Relaxed point defects in LaYLi6As4 (P-3m1)

Each is one defect in a periodic cell, named by the atoms that it adds and removes. Nearby atoms may have rearranged, and its site needn't be the most stable one. Unless it was free, the lattice is the bulk crystal's, which may come from another functional.

As in place of one La atom (As29La6Li42Y7, charge -4), relaxed in r2SCAN:
84
Lattice="-8.5694 -7.4213 0 -10.7117 3.7106 0 0 0 -13.8507" pbc="T T T"
La -15.164 -3.713 -13.829
La -6.452 -3.729 -13.829
La -4.221 -0.004 -13.812
As -12.846 -4.938 -11.97
As -15.012 -1.231 -11.993
As -10.731 -1.229 -11.958
As -6.433 -1.217 -11.967
As -8.573 -4.851 -11.917
As -2.3 -1.243 -11.798
Li -10.706 1.358 -11.694
As -8.423 2.477 -11.738
Li -10.691 -6.177 -11.331
Li -17.168 -2.456 -11.318
Li -12.877 -2.446 -11.309
Li -8.577 -2.395 -11.273
Li -4.357 -2.503 -11.235
Li -6.368 1.222 -11.223
Li -10.714 3.69 -10.757
Li -15.042 -3.706 -10.351
Li -10.683 -3.7 -10.404
Li -6.524 -3.726 -10.352
Li -12.768 0.124 -10.446
Li -8.647 0.155 -10.4
Li -4.229 -0.052 -10.344
Li -8.586 -4.975 -9.313
Li -12.857 -4.941 -9.31
Li -14.982 -1.193 -9.337
Li -10.709 -1.224 -9.299
Li -6.452 -1.212 -9.318
Li -2.123 -1.213 -9.255
Li -8.581 2.516 -9.218
As -10.73 -6.157 -8.576
As -12.854 -2.459 -8.616
As -8.569 -2.462 -8.576
As -17.116 -2.418 -8.573
As -10.706 1.238 -8.559
As -4.315 -2.451 -8.549
As -6.405 1.245 -8.535
Y -8.566 -7.394 -6.94
Y -14.985 -3.682 -6.912
Y -10.724 -3.71 -6.932
Y -6.432 -3.693 -6.907
Y -12.866 0.002 -6.944
Y -8.563 0.009 -6.929
Y -4.296 0.015 -6.905
As -10.723 -1.264 -5.276
As -2.164 -1.227 -5.269
As -8.549 2.501 -5.27
As -12.853 -4.93 -5.248
As -8.585 -4.948 -5.237
As -14.975 -1.216 -5.25
As -6.45 -1.229 -5.217
Li -10.703 1.282 -4.755
Li -10.71 -6.218 -4.556
Li -17.141 -2.448 -4.561
Li -12.86 -2.485 -4.492
Li -8.583 -2.488 -4.524
Li -4.301 -2.45 -4.524
Li -6.413 1.263 -4.526
Li -12.833 0.031 -3.558
Li -10.702 -3.896 -3.512
Li -8.578 0.027 -3.538
Li -6.453 -3.769 -3.432
Li -15.111 -3.657 -3.417
Li -4.21 0.02 -3.401
Li -19.242 -3.68 -3.323
Li -12.93 -4.903 -2.558
Li -10.706 -1.486 -2.615
Li -14.924 -1.161 -2.55
Li -6.426 -1.233 -2.546
Li -8.57 -5.024 -2.419
Li -2.037 -1.196 -2.441
As -10.732 0.902 -2.307
Li -8.661 2.5 -2.343
As -17.033 -2.361 -1.972
As -10.813 -6.122 -1.937
As -8.541 -2.545 -1.867
As -4.243 -2.405 -1.864
As -6.457 1.247 -1.875
As -12.885 -2.483 -1.809
As -10.457 2.336 -0.371
La -12.694 0.146 -0.053
La -10.713 -3.76 0.001
La -8.623 0.068 -0.033

As in place of one La atom (As29La6Li42Y7, charge -1, atomic moments summing to 0.5 μB), loosely relaxed in r2SCAN:
84
Lattice="-8.5694 -7.4213 0 -10.7117 3.7106 0 0 0 -13.8507" pbc="T T T"
As -9.679 -6.79 -13.547
As -12.894 -4.916 -11.995
As -8.627 -4.946 -12.001
As -6.449 -1.283 -12.037
As -15.004 -1.219 -12.029
As -10.744 -1.218 -12.014
As -2.193 -1.19 -11.97
As -8.534 2.436 -12.032
Li -17.152 -2.5 -11.4
Li -10.709 1.272 -11.398
Li -12.882 -2.453 -11.316
Li -4.331 -2.481 -11.344
Li -8.605 -2.429 -11.327
Li -6.429 1.215 -11.32
Li -10.813 -6.122 -11.229
Li -10.697 3.695 -10.518
Li -15.024 -3.735 -10.42
Li -8.593 0.05 -10.402
Li -10.737 -3.656 -10.34
Li -6.374 -3.72 -10.326
Li -12.825 -0.031 -10.31
Li -4.321 -0.034 -10.322
Li -8.569 2.478 -9.358
Li -8.589 -4.99 -9.301
Li -12.863 -4.945 -9.327
Li -14.978 -1.256 -9.346
Li -10.693 -1.23 -9.324
Li -6.445 -1.246 -9.347
Li -2.117 -1.206 -9.288
As -17.125 -2.47 -8.674
As -8.566 -2.497 -8.682
As -4.27 -2.467 -8.69
As -10.706 1.238 -8.67
As -6.41 1.224 -8.655
As -10.72 -6.174 -8.61
As -12.835 -2.469 -8.644
Y -14.984 -3.721 -6.963
Y -6.412 -3.724 -6.96
Y -8.554 0.005 -6.968
Y -4.278 -0.02 -6.952
Y -10.698 3.689 -6.958
Y -10.704 -3.707 -6.949
Y -12.847 -0.005 -6.944
As -8.511 2.437 -5.362
As -8.559 -4.917 -5.325
As -15.013 -1.271 -5.294
As -6.425 -1.257 -5.297
As -2.175 -1.279 -5.314
As -10.701 -1.217 -5.288
As -12.802 -4.97 -5.245
Li -10.567 -6.276 -4.608
Li -12.839 -2.462 -4.564
Li -8.564 -2.461 -4.595
Li -4.299 -2.513 -4.578
Li -6.394 1.23 -4.582
Li -17.266 -2.57 -4.545
Li -10.68 1.382 -4.541
Li -10.65 -3.765 -3.554
Li -6.503 -3.821 -3.555
Li -15.072 -3.646 -3.556
Li -4.218 -0.057 -3.537
Li -8.584 0.033 -3.545
Li -12.758 0.105 -3.532
Li -8.701 2.551 -2.748
Li -8.543 -5.26 -2.604
Li -12.967 -4.892 -2.606
Li -10.672 -1.3 -2.614
Li -6.419 -1.267 -2.628
Li -14.932 -1.181 -2.627
Li -1.849 -1.093 -2.615
As -10.858 -6.094 -1.955
As -8.549 -2.572 -1.912
As -16.997 -2.454 -1.916
As -12.837 -2.446 -1.896
As -4.218 -2.409 -1.902
As -10.647 1.122 -1.902
As -6.472 1.236 -1.92
Li -9.791 3.18 -0.393
La -6.412 -3.752 -0.1
La -12.812 0.028 -0.088
La -8.567 -0.022 -0.057
La -15.011 -3.709 -0.044
La -10.753 -3.712 -0.024
La -4.323 0.048 -0.019

As in place of one La atom (As29La6Li42Y7, charge -3, atomic moments summing to 0.5 μB), relaxed in r2SCAN:
84
Lattice="-8.5694 -7.4213 0 -10.7117 3.7106 0 0 0 -13.8507" pbc="T T T"
La -10.696 -3.78 -13.849
La -6.45 -3.752 -13.837
La -4.211 -0.008 -13.833
La -8.65 0.066 -13.83
As -12.843 -4.946 -11.979
As -10.726 -1.267 -11.958
As -15.003 -1.236 -11.982
As -6.433 -1.224 -11.989
As -8.565 -4.868 -11.921
As -2.258 -1.248 -11.835
As -8.445 2.463 -11.834
Li -10.71 1.262 -11.486
Li -10.695 -6.171 -11.322
Li -17.153 -2.464 -11.329
Li -12.864 -2.467 -11.287
Li -4.352 -2.499 -11.258
Li -8.567 -2.418 -11.272
Li -6.365 1.219 -11.264
Li -8.569 -7.416 -10.794
Li -15.029 -3.715 -10.354
Li -10.667 -3.704 -10.395
Li -12.831 0.077 -10.385
Li -8.579 0.104 -10.362
Li -6.512 -3.739 -10.346
Li -4.239 -0.02 -10.339
Li -8.581 -4.978 -9.314
Li -12.853 -4.931 -9.311
Li -14.991 -1.206 -9.32
Li -10.703 -1.228 -9.302
Li -6.435 -1.225 -9.322
Li -2.099 -1.203 -9.263
Li -8.601 2.52 -9.264
As -10.729 -6.15 -8.584
As -12.852 -2.452 -8.612
As -8.561 -2.459 -8.579
As -4.296 -2.45 -8.581
As -17.117 -2.426 -8.583
As -10.699 1.234 -8.576
As -6.417 1.25 -8.582
Y -8.571 -7.397 -6.945
Y -14.989 -3.683 -6.921
Y -10.716 -3.706 -6.932
Y -6.427 -3.688 -6.912
Y -12.861 0.017 -6.943
Y -8.562 0.014 -6.931
Y -4.292 0.016 -6.916
As -12.862 -4.927 -5.261
As -14.976 -1.219 -5.257
As -10.716 -1.24 -5.26
As -2.164 -1.224 -5.273
As -8.55 2.501 -5.27
As -8.579 -4.94 -5.239
As -6.442 -1.222 -5.222
Li -10.705 1.294 -4.726
Li -10.716 -6.198 -4.566
Li -17.141 -2.449 -4.556
Li -12.851 -2.474 -4.516
Li -8.577 -2.477 -4.523
Li -4.296 -2.455 -4.528
Li -6.417 1.268 -4.525
Li -10.709 -3.856 -3.497
Li -15.08 -3.642 -3.455
Li -12.815 0.033 -3.547
Li -8.566 0.031 -3.522
Li -8.561 -7.383 -3.368
Li -6.445 -3.765 -3.438
Li -4.221 0.022 -3.444
Li -12.93 -4.912 -2.574
Li -10.7 -1.417 -2.598
Li -14.932 -1.177 -2.566
Li -6.424 -1.229 -2.538
Li -2.079 -1.193 -2.466
Li -8.626 2.522 -2.46
Li -8.568 -5.017 -2.435
As -10.706 1.017 -2.222
As -10.812 -6.124 -1.945
As -17.04 -2.397 -1.949
As -4.25 -2.428 -1.862
As -6.473 1.256 -1.854
As -12.861 -2.477 -1.835
As -8.543 -2.512 -1.849
As -10.719 2.356 -0.167
La -15.085 -3.686 0
La -12.754 0.067 0

As in place of one Y atom (As29La7Li42Y6, charge -2), relaxed in r2SCAN:
84
Lattice="-8.5694 -7.4213 0 -10.7117 3.7106 0 0 0 -13.8507" pbc="T T T"
La -19.253 -3.693 -13.845
La -10.691 -3.711 -13.847
La -6.404 -3.708 -13.834
La -8.532 0.014 -13.839
La -4.267 0.007 -13.845
As -12.832 -4.953 -11.997
As -8.557 -4.939 -11.978
As -14.964 -1.238 -12.029
As -10.698 -1.236 -11.977
As -6.414 -1.221 -11.986
As -2.129 -1.245 -12.011
As -8.555 2.489 -11.975
Li -10.685 -6.208 -11.307
Li -12.851 -2.496 -11.264
Li -8.54 -2.465 -11.259
Li -4.278 -2.477 -11.278
Li -17.127 -2.449 -11.276
Li -10.699 1.266 -11.299
Li -6.422 1.273 -11.275
Li -15.109 -3.667 -10.263
Li -10.665 -3.747 -10.322
Li -12.775 -0.054 -10.319
Li -8.531 0.04 -10.288
Li -4.318 0.068 -10.309
Li -6.431 -3.768 -10.222
Li -19.223 -3.684 -10.168
Li -2.217 -1.279 -9.359
Li -12.938 -4.887 -9.308
Li -10.688 -1.33 -9.285
Li -14.949 -1.214 -9.327
Li -6.429 -1.243 -9.302
Li -8.544 -5.023 -9.103
Li -8.618 2.519 -9.079
As -10.815 -6.086 -8.694
As -4.336 -2.485 -8.654
As -17.018 -2.422 -8.655
As -10.689 1.105 -8.67
As -8.541 -2.488 -8.605
As -12.843 -2.449 -8.61
As -6.432 1.235 -8.617
As -1.101 -0.64 -7.195
Y -4.207 -0.085 -6.973
Y -12.898 0.056 -6.965
Y -14.991 -3.712 -6.931
Y -10.7 -3.689 -6.899
Y -6.449 -3.726 -6.926
Y -8.519 0.011 -6.89
As -12.794 -4.969 -5.258
As -8.581 -4.805 -5.172
As -15.025 -1.275 -5.237
As -10.74 -1.189 -5.245
As -6.4 -1.246 -5.239
As -8.431 2.388 -5.183
As -2.247 -1.318 -5.009
Li -17.256 -2.552 -4.903
Li -10.655 1.3 -4.652
Li -10.633 -6.178 -4.637
Li -12.853 -2.479 -4.562
Li -6.315 1.217 -4.558
Li -4.379 -2.56 -4.517
Li -8.564 -2.39 -4.518
Li -19.218 -3.674 -3.681
Li -6.511 -3.851 -3.607
Li -15.099 -3.697 -3.616
Li -10.655 -3.727 -3.58
Li -8.493 0.107 -3.559
Li -12.799 0.012 -3.543
Li -4.214 -0.021 -3.531
Li -12.845 -4.931 -2.6
Li -8.568 -4.943 -2.553
Li -6.4 -1.266 -2.584
Li -14.98 -1.234 -2.583
Li -10.667 -1.225 -2.583
Li -8.542 2.485 -2.563
Li -2.067 -1.216 -2.451
As -17.119 -2.462 -1.859
As -12.823 -2.46 -1.865
As -10.696 -6.166 -1.84
As -8.545 -2.457 -1.814
As -4.246 -2.466 -1.846
As -10.665 1.241 -1.834
As -6.39 1.232 -1.831
La -14.981 -3.699 -0.003
La -12.832 -0.004 -0.001

As in place of one Y atom (As29La7Li42Y6, charge -1, atomic moments summing to 0.5 μB), loosely relaxed in r2SCAN:
84
Lattice="-8.5694 -7.4213 0 -10.7117 3.7106 0 0 0 -13.8507" pbc="T T T"
La -10.7 -3.71 -13.847
La -8.542 0.002 -13.843
As -12.825 -4.957 -11.974
As -8.554 -4.943 -11.969
As -14.964 -1.232 -12.02
As -10.698 -1.227 -11.958
As -6.411 -1.226 -11.982
As -2.129 -1.243 -12.003
As -8.56 2.484 -11.965
Li -10.684 -6.207 -11.295
Li -12.852 -2.49 -11.264
Li -8.538 -2.465 -11.264
Li -4.28 -2.478 -11.273
Li -17.113 -2.45 -11.283
Li -10.703 1.267 -11.287
Li -6.414 1.268 -11.277
Li -6.436 -3.775 -10.264
Li -19.207 -3.67 -10.256
Li -15.091 -3.671 -10.269
Li -10.663 -3.706 -10.342
Li -12.811 -0.026 -10.334
Li -8.51 0.028 -10.322
Li -4.31 0.02 -10.327
Li -2.183 -1.259 -9.359
Li -12.922 -4.916 -9.306
Li -10.699 -1.306 -9.276
Li -6.425 -1.257 -9.298
Li -14.953 -1.211 -9.322
Li -8.546 -5.013 -9.142
Li -8.617 2.519 -9.125
As -10.785 -6.162 -8.643
As -12.84 -2.474 -8.606
As -8.554 -2.482 -8.601
As -4.286 -2.464 -8.619
As -17.03 -2.421 -8.649
As -10.738 1.166 -8.622
As -6.446 1.229 -8.616
As -0.852 -0.484 -7.16
Y -14.996 -3.721 -6.932
Y -10.693 -3.692 -6.877
Y -6.456 -3.725 -6.935
Y -12.887 -0.032 -6.938
Y -8.533 0.009 -6.877
Y -4.299 -0.032 -6.944
As -12.815 -4.973 -5.253
As -8.59 -4.819 -5.181
As -15.024 -1.282 -5.238
As -2.232 -1.299 -5.163
As -10.745 -1.207 -5.233
As -6.415 -1.243 -5.234
As -8.461 2.384 -5.188
Li -17.257 -2.552 -4.938
Li -10.657 -6.174 -4.598
Li -4.366 -2.549 -4.55
Li -10.672 1.276 -4.609
Li -12.861 -2.5 -4.539
Li -8.567 -2.403 -4.507
Li -6.347 1.225 -4.531
Li -19.181 -3.658 -3.673
Li -6.488 -3.866 -3.6
Li -15.122 -3.683 -3.603
Li -10.659 -3.725 -3.547
Li -12.808 -0.026 -3.514
Li -4.254 -0.004 -3.508
Li -8.509 0.091 -3.536
Li -12.857 -4.926 -2.593
Li -8.568 -4.945 -2.553
Li -6.407 -1.274 -2.581
Li -14.981 -1.238 -2.576
Li -10.67 -1.232 -2.569
Li -8.548 2.478 -2.559
Li -2.063 -1.209 -2.516
As -10.702 -6.171 -1.855
As -17.119 -2.465 -1.858
As -12.825 -2.459 -1.858
As -4.232 -2.458 -1.886
As -10.675 1.241 -1.852
As -8.55 -2.464 -1.815
As -6.398 1.228 -1.83
La -8.549 -7.4 -0.006
La -14.967 -3.701 -0.004
La -6.408 -3.71 0
La -12.831 -0.013 -0.004
La -4.267 0.013 0

Li in place of one As atom (As27La7Li43Y7, charge +2), relaxed in r2SCAN:
84
Lattice="-8.5694 -7.4213 0 -10.7117 3.7106 0 0 0 -13.8507" pbc="T T T"
La -15.007 -3.714 -13.834
La -10.707 -3.728 -13.837
La -6.437 -3.726 -13.843
La -12.849 -0.004 -13.809
La -8.569 -0.019 -13.829
La -4.265 0.007 -13.833
La -0.006 0.001 -13.835
As -8.575 -4.957 -11.986
As -10.699 -1.263 -11.956
As -15.025 -1.244 -11.954
As -12.849 -4.955 -11.941
As -6.434 -1.254 -11.946
As -2.133 -1.23 -11.949
As -8.575 2.469 -11.942
Li -12.864 -2.457 -11.3
Li -4.269 -2.481 -11.301
Li -10.724 1.215 -11.303
Li -6.431 1.232 -11.27
Li -10.704 -6.191 -11.23
Li -17.146 -2.475 -11.238
Li -8.575 -2.482 -11.239
Li -14.927 -3.753 -10.369
Li -10.751 -3.716 -10.38
Li -6.42 -3.68 -10.382
Li -4.364 -0.048 -10.371
Li -8.58 0.076 -10.369
Li -10.677 3.663 -10.363
Li -12.856 0.001 -10.291
Li -8.571 -4.958 -9.464
Li -12.843 -4.983 -9.278
Li -10.68 -1.29 -9.315
Li -15.052 -1.237 -9.316
Li -6.463 -1.238 -9.279
Li -2.112 -1.19 -9.311
Li -8.54 2.492 -9.277
As -12.94 -2.438 -8.636
As -4.208 -2.416 -8.627
As -10.691 1.147 -8.639
As -6.422 1.23 -8.576
As -10.607 -6.132 -8.416
As -8.566 -2.594 -8.442
As -17.237 -2.423 -8.431
Li -8.568 -4.947 -7.005
Y -11.042 -3.527 -6.95
Y -6.108 -3.52 -6.954
Y -15.056 -3.724 -6.878
Y -8.535 -0.064 -6.873
Y -12.842 -0.006 -6.883
Y -4.26 0.047 -6.887
Y -10.693 3.326 -6.937
As -12.864 -4.949 -5.197
As -10.746 -1.271 -5.192
As -6.399 -1.254 -5.188
As -15.014 -1.211 -5.194
As -2.116 -1.248 -5.2
As -8.567 2.436 -5.196
Li -10.597 -6.128 -4.642
Li -8.571 -2.599 -4.607
Li -17.247 -2.428 -4.623
Li -12.921 -2.465 -4.463
Li -4.231 -2.441 -4.464
Li -10.693 1.17 -4.457
Li -6.424 1.219 -4.48
Li -15.083 -3.699 -3.491
Li -8.537 -0.1 -3.471
Li -12.847 -0.013 -3.45
Li -4.202 0.062 -3.516
Li -10.828 -3.657 -3.429
Li -6.302 -3.651 -3.446
Li -10.711 3.572 -3.411
Li -8.565 -4.956 -2.557
Li -12.885 -4.945 -2.531
Li -14.983 -1.252 -2.521
Li -2.152 -1.256 -2.52
Li -10.711 -1.236 -2.519
Li -6.384 -1.225 -2.529
Li -8.562 2.424 -2.524
As -10.695 -6.175 -1.899
As -17.152 -2.483 -1.897
As -8.559 -2.495 -1.9
As -12.852 -2.476 -1.817
As -4.273 -2.485 -1.814
As -10.713 1.228 -1.818
As -6.423 1.23 -1.814

Li in place of one As atom (As27La7Li43Y7, charge +4), loosely relaxed in r2SCAN:
84
Lattice="-8.5694 -7.4213 0 -10.7117 3.7106 0 0 0 -13.8507" pbc="T T T"
La -15.015 -3.714 -13.832
La -10.722 -3.705 -13.818
La -6.398 -3.704 -13.828
La -12.854 -0.015 -13.818
La -8.547 -0.014 -13.828
La -4.292 0.003 -13.831
La -10.71 3.677 -13.818
As -8.575 -4.959 -12.04
As -15.024 -1.251 -11.959
As -10.704 -1.262 -11.966
As -2.133 -1.229 -11.96
As -12.858 -4.961 -11.941
As -6.426 -1.251 -11.94
As -8.577 2.471 -11.944
Li -10.704 -6.191 -11.263
Li -17.15 -2.47 -11.261
Li -12.87 -2.455 -11.312
Li -8.578 -2.489 -11.265
Li -4.259 -2.48 -11.311
Li -10.727 1.206 -11.314
Li -6.434 1.232 -11.264
Li -14.926 -3.748 -10.392
Li -10.786 -3.71 -10.385
Li -6.388 -3.656 -10.386
Li -4.36 -0.049 -10.388
Li -8.581 0.075 -10.378
Li -10.676 3.636 -10.382
Li -12.856 -0.004 -10.307
Li -8.568 -4.954 -9.619
Li -12.855 -4.985 -9.286
Li -10.681 -1.295 -9.331
Li -15.054 -1.24 -9.328
Li -6.453 -1.226 -9.285
Li -2.108 -1.192 -9.326
Li -8.535 2.488 -9.285
As -12.944 -2.435 -8.657
As -4.194 -2.418 -8.653
As -10.684 1.137 -8.662
As -6.42 1.237 -8.568
As -10.598 -6.12 -8.415
As -8.56 -2.602 -8.427
As -17.249 -2.41 -8.421
Li -8.569 -4.952 -7.409
Y -11.077 -3.513 -6.981
Y -6.063 -3.505 -6.967
Y -10.695 3.285 -6.972
Y -15.083 -3.726 -6.883
Y -8.516 -0.068 -6.881
Y -12.85 -0.006 -6.897
Y -4.252 0.065 -6.893
As -12.873 -4.927 -5.201
As -10.754 -1.288 -5.208
As -6.392 -1.256 -5.194
As -2.097 -1.251 -5.211
As -15.011 -1.2 -5.202
As -8.581 2.428 -5.199
Li -10.82 -6.253 -4.494
Li -17.036 -2.544 -4.498
Li -12.923 -2.457 -4.471
Li -8.568 -2.365 -4.483
Li -4.221 -2.443 -4.47
Li -10.7 1.159 -4.466
Li -6.424 1.224 -4.499
Li -14.952 -3.77 -3.419
Li -6.255 -3.633 -3.362
Li -12.847 -0.015 -3.445
Li -4.346 -0.029 -3.418
Li -8.539 0.051 -3.397
Li -10.87 -3.631 -3.345
Li -10.714 3.528 -3.34
Li -12.865 -4.977 -2.513
Li -14.969 -1.26 -2.525
Li -2.16 -1.263 -2.527
Li -10.708 -1.221 -2.519
Li -6.431 -1.232 -2.505
Li -8.548 2.463 -2.511
Li -8.566 -4.952 -2.336
As -10.691 -6.182 -1.913
As -17.153 -2.468 -1.915
As -8.571 -2.498 -1.884
As -12.854 -2.481 -1.831
As -4.277 -2.476 -1.824
As -10.703 1.231 -1.826
As -6.424 1.234 -1.824

Li in place of one As atom (As27La7Li43Y7, charge +3, atomic moments summing to 0.3 μB), loosely relaxed in r2SCAN:
84
Lattice="-8.5694 -7.4213 0 -10.7117 3.7106 0 0 0 -13.8507" pbc="T T T"
La -15.007 -3.707 -13.831
La -10.717 -3.713 -13.827
La -6.421 -3.714 -13.831
La -12.856 -0.01 -13.812
La -8.565 -0.024 -13.822
La -4.275 -0.006 -13.827
La -10.711 3.697 -13.825
As -8.576 -4.958 -12.008
As -10.7 -1.264 -11.959
As -15.026 -1.248 -11.954
As -2.134 -1.227 -11.953
As -12.851 -4.959 -11.942
As -6.433 -1.253 -11.944
As -8.575 2.472 -11.943
Li -12.867 -2.457 -11.306
Li -4.265 -2.48 -11.306
Li -10.726 1.211 -11.308
Li -6.432 1.232 -11.268
Li -10.703 -6.19 -11.243
Li -17.149 -2.472 -11.247
Li -8.577 -2.487 -11.25
Li -14.929 -3.75 -10.38
Li -10.764 -3.715 -10.382
Li -6.408 -3.67 -10.384
Li -4.361 -0.045 -10.379
Li -8.58 0.073 -10.373
Li -10.676 3.652 -10.37
Li -12.857 -0.001 -10.299
Li -8.57 -4.957 -9.53
Li -12.848 -4.983 -9.284
Li -10.679 -1.293 -9.324
Li -15.054 -1.238 -9.324
Li -6.458 -1.234 -9.284
Li -2.109 -1.189 -9.32
Li -8.538 2.49 -9.282
As -10.688 1.14 -8.65
As -12.944 -2.435 -8.648
As -4.2 -2.414 -8.64
As -6.421 1.232 -8.571
As -10.6 -6.124 -8.414
As -8.563 -2.603 -8.432
As -17.246 -2.416 -8.423
Li -8.57 -4.951 -7.167
Y -11.064 -3.518 -6.965
Y -6.081 -3.507 -6.968
Y -10.694 3.305 -6.955
Y -15.069 -3.72 -6.885
Y -8.527 -0.072 -6.881
Y -12.845 -0.007 -6.891
Y -4.252 0.058 -6.893
As -12.869 -4.938 -5.201
As -10.749 -1.282 -5.202
As -6.397 -1.257 -5.192
As -15.016 -1.204 -5.2
As -2.103 -1.249 -5.206
As -8.576 2.434 -5.201
Li -10.694 -6.181 -4.578
Li -17.154 -2.477 -4.569
Li -8.569 -2.499 -4.558
Li -12.925 -2.461 -4.464
Li -4.225 -2.44 -4.465
Li -10.694 1.162 -4.459
Li -6.424 1.222 -4.489
Li -15.03 -3.728 -3.462
Li -4.26 0.025 -3.474
Li -10.857 -3.641 -3.378
Li -6.27 -3.636 -3.396
Li -12.848 -0.014 -3.447
Li -8.536 -0.039 -3.441
Li -10.712 3.544 -3.368
Li -12.881 -4.957 -2.525
Li -14.974 -1.256 -2.522
Li -2.156 -1.261 -2.523
Li -10.711 -1.228 -2.519
Li -6.401 -1.225 -2.519
Li -8.555 2.437 -2.52
Li -8.565 -4.953 -2.446
As -10.692 -6.176 -1.918
As -17.155 -2.478 -1.915
As -8.563 -2.498 -1.905
As -12.853 -2.478 -1.821
As -4.274 -2.48 -1.819
As -10.708 1.228 -1.822
As -6.424 1.231 -1.822

Li in place of one La atom (As28La6Li43Y7, charge -2), relaxed in r2SCAN:
84
Lattice="-8.5694 -7.4213 0 -10.7117 3.7106 0 0 0 -13.8507" pbc="T T T"
Li -8.574 -7.415 -13.849
La -6.458 -3.748 -13.844
La -4.234 -0.009 -13.842
As -12.843 -4.954 -11.986
As -8.571 -4.921 -11.965
As -15.009 -1.253 -11.989
As -2.173 -1.255 -11.965
As -10.724 -1.227 -11.993
As -6.434 -1.239 -12.006
As -8.542 2.453 -11.963
Li -10.69 -6.196 -11.332
Li -17.168 -2.491 -11.342
Li -12.857 -2.474 -11.287
Li -4.309 -2.487 -11.288
Li -8.572 -2.448 -11.294
Li -6.405 1.229 -11.287
Li -10.713 1.267 -11.342
Li -0.004 -0.004 -10.554
Li -6.471 -3.751 -10.362
Li -15.044 -3.717 -10.37
Li -10.682 -3.738 -10.362
Li -12.841 0.043 -10.369
Li -4.243 -0.022 -10.361
Li -8.571 0.053 -10.366
Li -8.571 -4.975 -9.314
Li -12.858 -4.948 -9.313
Li -14.99 -1.233 -9.313
Li -10.706 -1.24 -9.311
Li -6.428 -1.242 -9.325
Li -2.12 -1.227 -9.316
Li -8.586 2.486 -9.316
As -10.715 -6.177 -8.601
As -17.126 -2.464 -8.605
As -12.847 -2.469 -8.612
As -8.564 -2.474 -8.603
As -4.283 -2.467 -8.604
As -10.705 1.233 -8.602
As -6.422 1.236 -8.603
Y -14.992 -3.706 -6.927
Y -10.712 -3.711 -6.926
Y -6.424 -3.712 -6.926
Y -12.856 -0.005 -6.928
Y -8.568 -0.004 -6.929
Y -4.282 -0.005 -6.927
Y -0.001 -0.001 -6.926
As -8.564 2.463 -5.251
As -12.857 -4.949 -5.249
As -8.575 -4.946 -5.248
As -2.154 -1.251 -5.249
As -14.997 -1.248 -5.247
As -10.715 -1.24 -5.249
As -6.432 -1.245 -5.241
Li -10.694 -6.2 -4.537
Li -17.16 -2.487 -4.538
Li -12.852 -2.472 -4.528
Li -8.573 -2.473 -4.543
Li -4.289 -2.482 -4.54
Li -6.42 1.233 -4.539
Li -10.709 1.26 -4.54
Li -10.708 -3.766 -3.487
Li -6.438 -3.757 -3.485
Li -15.036 -3.693 -3.491
Li -12.808 0.036 -3.492
Li -8.597 0.025 -3.491
Li -4.235 0.003 -3.483
Li -19.276 -3.711 -3.299
Li -12.875 -4.944 -2.566
Li -10.707 -1.266 -2.559
Li -14.97 -1.227 -2.565
Li -6.422 -1.24 -2.567
Li -8.567 -4.98 -2.512
Li -2.113 -1.224 -2.512
Li -8.59 2.482 -2.52
As -10.734 -6.168 -1.891
As -17.109 -2.459 -1.894
As -8.554 -2.486 -1.862
As -4.271 -2.462 -1.863
As -10.709 1.208 -1.891
As -6.437 1.239 -1.864
As -12.846 -2.475 -1.848
La -10.699 -3.765 0.001
La -15.047 -3.699 -0.007
La -12.821 0.035 -0.006
La -8.587 0.054 0.001

Li in place of one Y atom (As28La7Li43Y6, charge -2), relaxed in r2SCAN:
84
Lattice="-8.5694 -7.4213 0 -10.7117 3.7106 0 0 0 -13.8507" pbc="T T T"
La -8.575 -0.004 -13.848
La -4.278 -0.008 -13.849
La -10.71 3.701 -13.849
As -12.863 -4.947 -12.009
As -8.579 -4.95 -11.989
As -14.999 -1.243 -12.01
As -10.718 -1.245 -12.008
As -6.433 -1.243 -11.989
As -2.15 -1.246 -11.987
As -8.57 2.467 -11.989
Li -10.708 -6.195 -11.273
Li -17.157 -2.478 -11.275
Li -12.859 -2.471 -11.265
Li -8.578 -2.472 -11.268
Li -4.292 -2.48 -11.267
Li -10.711 1.25 -11.273
Li -6.425 1.236 -11.266
Li -10.715 -3.777 -10.283
Li -6.455 -3.762 -10.275
Li -15.064 -3.684 -10.283
Li -12.803 0.049 -10.279
Li -8.605 0.037 -10.277
Li -4.232 0.005 -10.271
Li -8.57 -7.42 -10.155
Li -12.896 -4.937 -9.306
Li -10.706 -1.277 -9.298
Li -14.965 -1.212 -9.305
Li -6.426 -1.24 -9.301
Li -8.573 -5.003 -9.189
Li -2.094 -1.21 -9.186
Li -8.616 2.496 -9.194
As -10.773 -6.147 -8.641
As -12.85 -2.472 -8.607
As -8.553 -2.49 -8.61
As -4.267 -2.451 -8.611
As -17.077 -2.438 -8.643
As -10.708 1.173 -8.636
As -6.446 1.24 -8.613
Li -8.57 -7.412 -6.926
Y -15.029 -3.704 -6.931
Y -10.703 -3.748 -6.93
Y -6.451 -3.736 -6.925
Y -12.834 0.02 -6.931
Y -8.579 0.025 -6.924
Y -4.254 -0.009 -6.92
As -12.839 -4.956 -5.24
As -8.575 -4.889 -5.218
As -15.017 -1.262 -5.241
As -2.207 -1.279 -5.211
As -10.731 -1.226 -5.242
As -6.434 -1.245 -5.246
As -8.511 2.43 -5.213
Li -10.669 -6.212 -4.658
Li -17.189 -2.506 -4.664
Li -10.711 1.287 -4.666
Li -12.859 -2.476 -4.552
Li -8.578 -2.44 -4.555
Li -4.319 -2.503 -4.548
Li -6.388 1.22 -4.547
Li -10.715 3.702 -3.7
Li -10.679 -3.753 -3.576
Li -6.481 -3.764 -3.572
Li -15.05 -3.724 -3.582
Li -12.829 0.046 -3.578
Li -4.221 -0.034 -3.569
Li -8.57 0.06 -3.57
Li -12.858 -4.954 -2.587
Li -8.573 -4.968 -2.58
Li -14.992 -1.237 -2.586
Li -10.706 -1.245 -2.584
Li -6.426 -1.246 -2.588
Li -2.128 -1.24 -2.578
Li -8.576 2.478 -2.581
As -10.714 -6.186 -1.863
As -17.134 -2.472 -1.864
As -12.851 -2.475 -1.864
As -10.705 1.233 -1.864
As -8.568 -2.474 -1.845
As -4.286 -2.475 -1.843
As -6.422 1.231 -1.844
La -15.006 -3.711 -0.005
La -10.709 -3.719 -0.002
La -6.434 -3.713 -0.001
La -12.851 0.004 0
